Relaxed point defects in BeSnAs2 (I-42d)

Each is one defect in a periodic cell, named by the atoms that it adds and removes. Nearby atoms may have rearranged, and its site needn't be the most stable one. Unless it was free, the lattice is the bulk crystal's, which may come from another functional.

One interstitial Sn atom (As24Be12Sn13, charge +1, atomic moments summing to 0.5 μB), loosely relaxed in r2SCAN:
49
Lattice="2.8062 -8.4186 -5.6465 2.8062 8.4186 -5.6465 8.4186 -2.8062 5.6465" pbc="T T T"
Be 5.759 -2.728 -8.432
As 4.254 1.705 -7.114
As 4.273 -3.922 -6.976
As 7.03 -1.629 -7.014
Be 2.885 2.731 -5.749
Sn 5.67 -5.64 -5.6
Be 2.82 -2.791 -5.643
Be 8.366 -2.775 -5.629
Sn 5.594 0.036 -5.627
Sn 11.18 0.014 -5.577
As 12.904 -4.152 -4.256
As 4.1 4.233 -4.301
As 3.912 -7.012 -4.227
As 7.359 -4.218 -4.22
As 3.923 -1.423 -4.226
As 9.487 -1.413 -4.213
As 7.346 1.403 -4.238
Be 2.835 -5.587 -2.854
Be 8.375 -0.037 -2.852
Sn 5.633 -8.371 -2.805
Be 8.455 -5.63 -2.824
Sn 5.645 -2.813 -2.84
Sn 11.194 -2.796 -2.805
Be 2.838 -0.047 -2.821
Sn 5.613 2.728 -2.816
As 6.804 4.689 -1.57
As 9.798 1.115 -1.506
As 7.048 -6.69 -1.398
As 4.245 -4.518 -1.436
As 9.834 -4.533 -1.401
As 1.423 -1.081 -1.407
As 7.02 -1.106 -1.412
As 4.198 1.061 -1.398
As 9.623 -10.327 -1.225
Sn 8.207 2.998 -0.234
Sn 2.935 -2.73 -0.063
Be 5.628 -5.609 -0.013
Sn 8.396 -2.834 -0.019
Be 0.045 -0.007 0.013
Be 5.645 0.009 -0.028
As 10.137 -7 1.411
As 6.703 -4.22 1.414
As 10.097 -1.485 1.441
As 4.547 -1.318 1.416
As 6.728 1.352 1.439
Sn 9.856 1.399 1.418
Sn 8.45 -5.581 2.813
Be 5.568 -2.807 2.755
Sn 8.229 -0.223 3.099

As in place of one Be atom (As25Be11Sn12, charge +3), loosely relaxed in r2SCAN:
48
Lattice="2.8062 -8.4186 -5.6465 2.8062 8.4186 -5.6465 8.4186 -2.8062 5.6465" pbc="T T T"
Be 5.705 -2.83 -8.454
Be 5.529 2.836 -8.451
Sn 8.476 -0.069 -8.4
As 4.209 -3.86 -7.057
As 7 -1.696 -7.018
As 4.214 1.703 -7.035
Sn 5.696 -5.537 -5.716
Be 8.416 -2.815 -5.656
Be 8.407 2.77 -5.681
Sn 5.6 0.008 -5.612
Sn 11.181 0.049 -5.585
Sn 5.668 5.524 -5.586
As 7.319 -4.186 -4.21
As 3.895 -1.413 -4.216
As 9.492 -1.407 -4.244
As 7.309 1.405 -4.237
As 3.91 4.184 -4.23
As 4.04 -6.906 -4.133
As 12.802 -4.3 -4.127
Be 2.843 0.08 -2.865
Sn 11.136 2.746 -2.877
Be 8.379 5.5 -2.883
Be 8.426 -5.607 -2.839
Sn 5.611 -2.788 -2.814
Sn 11.146 -2.73 -2.754
Be 8.392 -0.006 -2.841
Sn 5.617 2.79 -2.831
As 9.728 -10.022 -1.53
As 1.501 -1.22 -1.514
As 7.031 -6.709 -1.425
As 4.224 -4.532 -1.441
As 9.796 -4.506 -1.402
As 7.015 -1.103 -1.411
As 4.217 1.105 -1.404
As 9.805 1.072 -1.41
As 6.993 4.504 -1.419
Sn 8.353 2.759 -0.077
Be 11.211 -5.577 -0.009
Sn 8.406 -2.794 -0.005
As 0.002 0 -0.005
Be 5.628 -0.002 -0.016
Be 11.227 0.001 -0.014
As 10.123 -6.99 1.404
As 6.709 -4.233 1.363
As 4.536 -1.405 1.416
As 10.117 -1.393 1.39
As 6.699 1.399 1.417
Sn 8.49 0.074 2.764

As in place of one Be atom (As25Be11Sn12, charge +1), relaxed in r2SCAN:
48
Lattice="2.8062 -8.4186 -5.6465 2.8062 8.4186 -5.6465 8.4186 -2.8062 5.6465" pbc="T T T"
Be 5.658 -2.87 -8.421
Sn 8.467 -0.043 -8.427
Be 5.568 2.835 -8.427
As 4.216 -3.915 -7.031
As 7.014 -1.711 -7.048
As 4.211 1.69 -7.038
Sn 5.673 -5.583 -5.658
Be 8.431 -2.801 -5.66
Be 8.415 2.789 -5.663
Sn 5.626 -0.008 -5.645
Sn 5.645 5.547 -5.625
As 7.333 -4.17 -4.226
As 3.927 -1.415 -4.245
As 9.513 -1.396 -4.247
As 7.313 1.405 -4.236
As 3.905 4.19 -4.235
As 4.059 -6.885 -4.077
As 12.757 -4.359 -4.042
Be 2.876 0.048 -2.905
Sn 11.205 2.773 -2.858
Be 8.367 5.58 -2.904
Be 8.41 -5.604 -2.843
Sn 5.609 -2.807 -2.811
Sn 11.15 -2.771 -2.757
Be 8.413 -0.003 -2.836
Sn 5.62 2.808 -2.83
As 9.634 -9.933 -1.575
As 1.616 -1.256 -1.569
As 7.001 -6.673 -1.423
As 4.232 -4.54 -1.408
As 9.78 -4.518 -1.383
As 7.023 -1.105 -1.414
As 4.217 1.109 -1.419
As 9.814 1.099 -1.407
As 7.016 4.522 -1.428
Sn 8.369 -8.343 0.022
Be 11.214 -5.61 -0.003
Sn 8.398 -2.807 0.011
Be 5.614 -0.012 -0.03
Be 11.22 -0.008 -0.009
Sn 8.366 2.786 -0.039
As 11.21 5.599 -0.025
As 10.12 -7.027 1.407
As 6.707 -4.223 1.406
As 4.498 -1.402 1.373
As 10.099 -1.393 1.407
As 6.683 1.407 1.39
Sn 8.432 0.072 2.78

As in place of one Be atom (As25Be11Sn12, charge +2, atomic moments summing to 0.6 μB), relaxed in r2SCAN:
48
Lattice="2.8062 -8.4186 -5.6465 2.8062 8.4186 -5.6465 8.4186 -2.8062 5.6465" pbc="T T T"
Be 5.68 -2.851 -8.437
Sn 8.472 -0.053 -8.414
Be 5.55 2.839 -8.436
As 4.214 -3.889 -7.041
As 7.008 -1.702 -7.035
As 4.212 1.697 -7.036
Sn 5.682 -5.562 -5.683
Be 8.424 -2.807 -5.657
Be 8.411 2.78 -5.672
Sn 5.613 -0.001 -5.631
Sn 11.183 0.057 -5.605
Sn 5.655 5.541 -5.606
As 7.329 -4.179 -4.218
As 3.912 -1.413 -4.233
As 9.504 -1.401 -4.245
As 7.309 1.405 -4.238
As 3.907 4.188 -4.233
As 4.053 -6.892 -4.095
As 12.773 -4.333 -4.08
Be 2.861 0.065 -2.888
Sn 11.171 2.758 -2.867
Be 8.37 5.538 -2.896
Be 8.42 -5.608 -2.841
Sn 5.61 -2.796 -2.814
Sn 11.148 -2.752 -2.756
Be 8.401 -0.004 -2.839
Sn 5.619 2.8 -2.831
As 9.681 -9.976 -1.56
As 1.557 -1.245 -1.552
As 7.019 -6.694 -1.421
As 4.224 -4.532 -1.421
As 9.788 -4.511 -1.391
As 7.02 -1.105 -1.411
As 4.217 1.108 -1.413
As 9.807 1.086 -1.41
As 7.003 4.514 -1.424
Sn 8.359 2.775 -0.058
Be 11.213 -5.594 -0.006
Sn 8.402 -2.803 0.008
Be 5.621 -0.007 -0.024
Be 11.222 -0.002 -0.012
As 10.121 -7.009 1.405
As 6.709 -4.231 1.385
As 4.514 -1.402 1.392
As 10.107 -1.392 1.398
As 6.693 1.402 1.402
Sn 8.463 0.073 2.772
As 8.413 -2.812 5.633

Be in place of one As atom (As23Be13Sn12, charge +1), relaxed in r2SCAN:
48
Lattice="2.8062 -8.4186 -5.6465 2.8062 8.4186 -5.6465 8.4186 -2.8062 5.6465" pbc="T T T"
Be 5.659 -2.806 -8.458
Sn 8.287 -0.019 -8.501
Be 5.386 3.085 -8.194
As 4.225 -3.874 -7.081
As 7.032 -1.741 -7.004
As 4.216 1.642 -7.014
Sn 5.458 -5.678 -5.655
Be 8.396 -2.869 -5.62
Sn 5.659 -0.027 -5.604
Sn 11.154 -0.001 -5.615
Be 2.826 2.814 -5.625
Sn 5.666 5.625 -5.552
Be 4.311 -7.605 -4.788
As 7.23 -4.281 -4.253
As 12.958 -4.176 -4.19
As 3.909 -1.406 -4.23
As 9.493 -1.433 -4.208
As 7.326 1.423 -4.216
As 3.944 4.205 -4.214
Be 8.373 -5.639 -2.84
Sn 5.625 -2.795 -2.84
Sn 11.195 -2.802 -2.81
Be 8.42 0.007 -2.821
Be 2.871 0.052 -2.84
Sn 5.639 2.818 -2.798
Be 8.416 5.595 -2.815
As 9.797 -10.042 -1.42
As 6.973 -6.758 -1.442
As 4.234 -4.467 -1.375
As 9.785 -4.518 -1.413
As 7.016 -1.097 -1.407
As 4.234 1.148 -1.406
As 9.849 1.121 -1.385
As 7.039 4.515 -1.382
As 1.513 -1.043 -1.345
Be 10.909 5.289 -0.313
Be 5.642 -5.632 0.002
Be 11.24 -5.597 -0.036
Sn 8.434 -2.777 -0.002
Be 5.607 0.001 -0.02
Sn 8.417 2.8 0.011
As 10.135 -7.013 1.391
As 6.738 -4.183 1.415
As 10.125 -1.385 1.426
As 6.716 1.395 1.414
As 4.539 -1.366 1.469
Sn 8.415 -5.584 2.845
Sn 8.445 0.044 2.816

Be in place of one As atom (As23Be13Sn12, charge +3), relaxed in r2SCAN:
48
Lattice="2.8062 -8.4186 -5.6465 2.8062 8.4186 -5.6465 8.4186 -2.8062 5.6465" pbc="T T T"
Be 5.582 -2.813 -8.405
Be 5.33 3.107 -8.182
As 6.969 -1.554 -7.143
As 4.136 1.693 -7.011
As 4.202 -3.973 -6.907
Be 8.36 -2.723 -5.693
Be 2.798 -2.779 -5.615
Sn 5.568 0.036 -5.616
Sn 11.135 0.003 -5.611
Be 8.4 2.819 -5.627
Sn 5.526 5.505 -5.587
Sn 5.561 -5.712 -5.401
As 12.86 -4.221 -4.153
As 7.293 -4.148 -4.21
As 3.885 -1.378 -4.198
As 9.451 -1.383 -4.205
As 7.289 1.414 -4.223
As 3.819 4.173 -4.162
Sn 5.511 -8.15 -2.922
Sn 5.682 2.916 -2.86
Be 8.425 -5.539 -2.808
Sn 11.153 -2.773 -2.803
Sn 5.602 -2.741 -2.805
Be 2.814 0.048 -2.813
Be 8.386 0.031 -2.802
Sn 11.13 2.791 -2.847
Be 8.421 5.621 -2.763
As 9.767 -10.042 -1.397
As 7.024 -6.643 -1.399
As 4.215 -4.474 -1.394
As 9.811 -4.481 -1.363
As 7.019 -1.083 -1.382
As 9.774 1.147 -1.36
As 4.232 1.227 -1.423
As 6.993 4.573 -1.373
As 1.406 -1.089 -1.345
Be 10.907 5.336 -0.193
Be 3.154 -0.131 -0.058
Sn 8.418 -2.771 0.031
Be 5.644 0.039 -0.02
Be 11.161 -0.003 0.03
Sn 8.356 2.832 0.03
As 10.079 -7 1.406
As 6.68 -4.144 1.416
As 4.414 -1.347 1.401
As 10.078 -1.374 1.471
As 6.686 1.427 1.46
Sn 8.408 0.053 2.861

Be in place of one As atom (As23Be13Sn12, charge -1), loosely relaxed in r2SCAN:
48
Lattice="2.8062 -8.4186 -5.6465 2.8062 8.4186 -5.6465 8.4186 -2.8062 5.6465" pbc="T T T"
Be 5.635 -2.784 -8.487
Be 5.447 2.959 -8.266
As 4.267 -3.91 -7.083
As 7.058 -1.707 -7.051
As 4.206 1.634 -7.014
Be 2.859 -2.835 -5.681
Be 13.935 -2.772 -5.688
Sn 11.222 -0.04 -5.67
Sn 5.498 -5.679 -5.553
Be 8.427 -2.83 -5.647
Sn 5.655 -0.051 -5.625
Be 4.039 -7.241 -4.488
As 7.309 -4.229 -4.261
As 12.953 -4.18 -4.27
As 3.919 -1.424 -4.223
As 9.536 -1.427 -4.227
As 7.312 1.406 -4.218
As 3.926 4.202 -4.242
Sn 5.475 -8.294 -2.877
Be 8.387 5.593 -2.862
Be 8.403 -5.628 -2.839
Sn 5.647 -2.823 -2.842
Sn 11.235 -2.839 -2.836
Be 2.823 0.005 -2.816
Be 8.43 -0.015 -2.827
Sn 5.598 2.797 -2.795
As 7.037 -6.749 -1.404
As 4.227 -4.495 -1.387
As 9.824 -4.531 -1.407
As 1.392 -1.069 -1.389
As 7.016 -1.116 -1.407
As 4.191 1.125 -1.39
As 9.834 1.112 -1.415
As 7.032 4.483 -1.405
Be 5.649 -5.646 -0.009
Sn 2.8 -2.764 0.023
Sn 8.427 -2.813 -0.005
Be 5.586 -0.027 -0.013
Be 11.213 -0.004 0.008
Sn 8.423 2.789 0.032
As 10.175 -7.09 1.376
As 6.727 -4.228 1.4
As 4.46 -1.372 1.446
As 10.108 -1.401 1.428
As 6.699 1.368 1.408
Sn 8.461 -5.616 2.82
Sn 8.413 0.013 2.848
As 6.966 -1.733 4.18

Be in place of one As atom (As23Be13Sn12, charge -3), loosely relaxed in r2SCAN:
48
Lattice="2.8062 -8.4186 -5.6465 2.8062 8.4186 -5.6465 8.4186 -2.8062 5.6465" pbc="T T T"
Be 5.633 -2.793 -8.472
Be 5.637 2.692 -8.511
As 4.265 -3.93 -7.054
As 7.065 -1.685 -7.065
As 4.216 1.706 -7.027
Be 2.831 -2.848 -5.662
Be 8.418 -2.817 -5.655
Sn 5.623 -0.035 -5.658
Sn 5.384 -5.785 -5.46
As 7.291 -4.244 -4.302
Be 3.856 -7.073 -4.232
As 12.98 -4.13 -4.244
As 3.922 -1.433 -4.22
As 9.55 -1.409 -4.249
As 7.3 1.408 -4.244
As 3.951 4.229 -4.242
Sn 5.437 -8.276 -3.001
Be 8.382 -5.616 -2.848
Sn 5.632 -2.876 -2.842
Sn 11.245 -2.8 -2.807
Be 2.822 0.002 -2.801
Be 8.424 -0.017 -2.84
Sn 5.593 2.791 -2.791
As 7.001 -6.759 -1.454
As 4.174 -4.543 -1.439
As 9.824 -4.523 -1.413
As 7.009 -1.135 -1.421
As 1.378 -1.046 -1.362
As 4.179 1.141 -1.372
As 9.813 1.113 -1.411
As 7.046 4.488 -1.408
Sn 8.431 -8.41 -0.051
Be 5.634 -5.635 -0.05
Be 11.224 -11.136 -0.007
Sn 8.419 -2.826 -0.002
Sn 2.863 -2.746 -0.008
Be 5.583 -0.038 -0.012
Be 11.215 0.004 0.003
Sn 8.441 2.812 0.064
As 10.146 -7.085 1.42
As 6.735 -4.27 1.412
As 10.104 -1.394 1.428
As 6.705 1.372 1.412
As 4.51 -1.385 1.487
Sn 8.49 -5.63 2.828
Be 5.629 -2.829 2.784
Sn 8.418 0.011 2.868
As 7.015 -1.746 4.219

Be in place of one As atom (As23Be13Sn12, charge +2, atomic moments summing to 0.6 μB), loosely relaxed in r2SCAN:
48
Lattice="2.8062 -8.4186 -5.6465 2.8062 8.4186 -5.6465 8.4186 -2.8062 5.6465" pbc="T T T"
Be 5.592 -2.795 -8.412
Be 5.356 3.089 -8.193
As 6.987 -1.635 -7.073
As 4.198 -3.904 -6.982
As 4.158 1.68 -7.004
Be 8.366 -2.763 -5.656
Sn 5.59 0.004 -5.61
Sn 11.13 0.015 -5.63
Sn 5.57 5.523 -5.573
Sn 5.44 -5.682 -5.429
As 7.274 -4.185 -4.231
As 12.881 -4.198 -4.164
As 3.883 -1.383 -4.194
As 9.463 -1.388 -4.204
As 7.298 1.419 -4.223
As 3.846 4.185 -4.168
Sn 5.351 -8.167 -2.922
Be 8.392 -5.558 -2.812
Sn 5.62 -2.755 -2.82
Sn 11.158 -2.777 -2.801
Be 8.39 0.028 -2.802
Be 2.822 0.055 -2.81
Sn 11.171 2.794 -2.843
Sn 5.677 2.899 -2.84
Be 8.429 5.622 -2.772
As 9.777 -10.037 -1.4
As 6.988 -6.692 -1.431
As 4.228 -4.475 -1.392
As 9.788 -4.482 -1.373
As 7.002 -1.074 -1.382
As 9.794 1.146 -1.365
As 4.206 1.24 -1.417
As 7.007 4.567 -1.371
As 1.427 -1.081 -1.336
Be 10.934 5.364 -0.195
Be 5.622 -5.609 0.011
Be 11.218 -5.573 0.008
Sn 8.412 -2.761 0.023
Be 3.142 -0.071 0.025
Be 5.614 0.041 -0.019
Be 11.181 -0.001 0.034
Sn 8.373 2.831 0.035
As 10.105 -7.012 1.394
As 6.695 -4.153 1.423
As 4.407 -1.325 1.442
As 6.681 1.428 1.446
As 10.076 -1.369 1.467
Sn 8.41 0.072 2.858

Be in place of one As atom (As23Be13Sn12, charge -2, atomic moments summing to 0.5 μB), loosely relaxed in r2SCAN:
48
Lattice="2.8062 -8.4186 -5.6465 2.8062 8.4186 -5.6465 8.4186 -2.8062 5.6465" pbc="T T T"
Be 5.639 -2.782 -8.475
Be 5.596 2.761 -8.451
As 4.268 -3.924 -7.074
As 7.069 -1.694 -7.055
As 4.226 1.672 -7.029
Be 2.84 -2.85 -5.677
Be 8.428 -2.829 -5.648
Sn 5.638 -0.045 -5.638
Be 2.808 2.8 -5.648
Sn 5.435 -5.738 -5.5
Be 3.874 -7.062 -4.269
As 7.304 -4.241 -4.279
As 12.975 -4.151 -4.259
As 3.916 -1.436 -4.227
As 9.544 -1.42 -4.235
As 7.306 1.405 -4.226
As 3.931 4.214 -4.242
Sn 5.439 -8.275 -2.946
Be 8.397 -5.628 -2.841
Sn 5.638 -2.851 -2.843
Sn 11.249 -2.817 -2.824
Be 2.818 -0.009 -2.815
Be 8.43 -0.014 -2.83
Sn 5.591 2.793 -2.794
As 7.023 -6.76 -1.423
As 4.204 -4.522 -1.411
As 9.825 -4.528 -1.416
As 1.386 -1.076 -1.382
As 7.015 -1.127 -1.414
As 4.175 1.128 -1.383
As 9.833 1.118 -1.413
As 7.039 4.48 -1.405
Be 11.196 -11.15 -0.011
Sn 8.429 -8.43 -0.023
Be 5.643 -5.637 -0.027
Sn 2.828 -2.774 0.004
Sn 8.426 -2.82 0.002
Be 5.581 -0.033 -0.019
Sn 8.439 2.801 0.053
As 10.163 -7.087 1.403
As 6.723 -4.234 1.405
As 10.11 -1.399 1.424
As 6.699 1.367 1.402
As 4.463 -1.37 1.455
Sn 8.473 -5.62 2.806
Be 5.595 -2.814 2.786
Sn 8.41 0.012 2.851
As 6.989 -1.733 4.206

Be in place of one Sn atom (As24Be13Sn11, charge -2), relaxed in r2SCAN:
48
Lattice="2.8062 -8.4186 -5.6465 2.8062 8.4186 -5.6465 8.4186 -2.8062 5.6465" pbc="T T T"
Be 5.668 -2.767 -8.411
Sn 8.341 -0.048 -8.386
Be 5.57 2.756 -8.413
As 4.218 -3.911 -7.037
As 6.856 -1.546 -6.873
As 4.377 1.544 -6.877
Be 8.363 -2.78 -5.694
Be 5.618 0 -5.657
Be 2.866 2.77 -5.691
Sn 5.625 -5.621 -5.631
Be 2.851 -2.747 -5.608
Sn 11.227 0.009 -5.622
Be 8.369 2.738 -5.639
Sn 5.61 5.597 -5.638
As 4.083 -1.237 -4.41
As 7.147 1.24 -4.415
As 3.918 -7.023 -4.217
As 7.303 -4.19 -4.218
As 12.925 -4.205 -4.21
As 9.549 -1.435 -4.222
As 3.91 4.204 -4.209
Sn 5.554 -2.733 -2.893
Be 2.86 -0.045 -2.905
Be 8.371 0.025 -2.911
Sn 5.656 2.731 -2.908
Be 8.421 -5.613 -2.828
Sn 11.219 2.805 -2.816
Be 8.405 5.595 -2.833
Sn 11.295 -2.75 -2.74
As 9.81 -10.118 -1.404
As 7.013 -6.733 -1.417
As 4.214 -4.487 -1.429
As 9.832 -4.503 -1.409
As 1.435 -1.11 -1.434
As 7.014 -1.114 -1.425
As 4.204 1.109 -1.426
As 9.81 1.086 -1.43
As 6.984 4.476 -1.432
Sn 8.404 -2.814 -0.005
Be 0.016 -0.01 -0.01
Be 5.603 -0.009 -0.012
Sn 8.43 2.814 -0.004
As 10.133 -7.005 1.437
As 6.703 -4.241 1.405
As 4.467 -1.389 1.44
As 10.111 -1.402 1.405
As 6.728 1.396 1.411
Sn 8.427 -0.001 2.837

Be in place of one Sn atom (As24Be13Sn11, charge -1, atomic moments summing to 0.6 μB), relaxed in r2SCAN:
48
Lattice="2.8062 -8.4186 -5.6465 2.8062 8.4186 -5.6465 8.4186 -2.8062 5.6465" pbc="T T T"
Be 5.651 -2.767 -8.4
Sn 8.35 -0.034 -8.395
Be 5.584 2.767 -8.415
As 4.216 -3.921 -7.05
As 6.851 -1.546 -6.898
As 4.389 1.546 -6.896
Be 8.365 -2.778 -5.666
Be 2.85 2.766 -5.665
Sn 5.62 -5.619 -5.627
Be 2.846 -2.746 -5.602
Be 5.62 0.002 -5.605
Be 8.377 2.743 -5.635
Sn 5.616 5.601 -5.636
As 4.089 -1.248 -4.424
As 7.149 1.248 -4.419
As 3.916 -7.026 -4.223
As 7.3 -4.191 -4.228
As 12.929 -4.204 -4.227
As 9.548 -1.426 -4.233
As 3.911 4.198 -4.222
Sn 5.557 -2.739 -2.886
Be 2.864 -0.046 -2.89
Be 8.375 0.016 -2.887
Sn 5.653 2.735 -2.887
Be 8.421 -5.617 -2.825
Sn 11.222 2.806 -2.822
Be 8.405 5.601 -2.832
Sn 11.29 -2.757 -2.739
As 9.806 -10.12 -1.406
As 7.013 -6.728 -1.416
As 4.216 -4.487 -1.426
As 9.831 -4.505 -1.424
As 1.437 -1.113 -1.434
As 7.011 -1.113 -1.43
As 4.201 1.107 -1.43
As 9.81 1.086 -1.438
As 6.983 4.485 -1.434
Sn 8.424 -8.401 0.02
Sn 8.403 -2.823 -0.01
Be 0.02 -0.006 -0.015
Be 5.605 -0.01 -0.009
Sn 8.426 2.808 0.009
As 10.138 -7.006 1.436
As 6.698 -4.237 1.406
As 4.468 -1.386 1.439
As 10.109 -1.414 1.394
As 6.721 1.393 1.402
Sn 8.423 -0.003 2.832

Sn in place of one Be atom (As24Be11Sn13, charge +2), loosely relaxed in r2SCAN:
48
Lattice="2.8062 -8.4186 -5.6465 2.8062 8.4186 -5.6465 8.4186 -2.8062 5.6465" pbc="T T T"
Be 5.66 -2.865 -8.428
Sn 8.494 -0.044 -8.393
Be 5.569 2.861 -8.424
As 4.218 -3.91 -7.027
As 7.01 -1.699 -7.043
As 4.218 1.702 -7.044
Sn 5.706 -5.557 -5.668
Be 8.424 -2.8 -5.657
Be 8.411 2.789 -5.668
Sn 5.622 0.006 -5.639
Sn 11.192 0.058 -5.603
Sn 5.646 5.543 -5.608
As 3.929 -1.403 -4.251
As 7.341 -4.17 -4.21
As 9.514 -1.399 -4.246
As 7.311 1.409 -4.237
As 3.897 4.188 -4.235
As 4.088 -6.859 -4.063
As 12.74 -4.368 -4.069
Be 2.864 0.049 -2.894
Sn 11.163 2.744 -2.885
Be 8.351 5.542 -2.904
Be 8.428 -5.605 -2.836
Sn 5.61 -2.79 -2.817
Be 8.403 -0.007 -2.842
Sn 5.609 2.795 -2.835
Sn 11.142 -2.756 -2.745
As 9.656 -9.967 -1.591
As 1.551 -1.266 -1.582
As 7.034 -6.693 -1.401
As 4.22 -4.51 -1.406
As 9.79 -4.509 -1.381
As 7.02 -1.107 -1.413
As 4.212 1.101 -1.412
As 9.805 1.083 -1.412
As 6.995 4.514 -1.428
Sn 8.339 2.761 -0.066
Sn 11.219 -11.222 -0.003
Be 11.224 -5.594 -0.007
Sn 8.397 -2.804 0.008
Be 5.616 -0.014 -0.025
Be 11.222 -0.008 -0.016
As 10.133 -7.01 1.402
As 6.703 -4.228 1.386
As 4.499 -1.404 1.39
As 10.108 -1.398 1.393
As 6.685 1.397 1.397
Sn 8.464 0.075 2.758
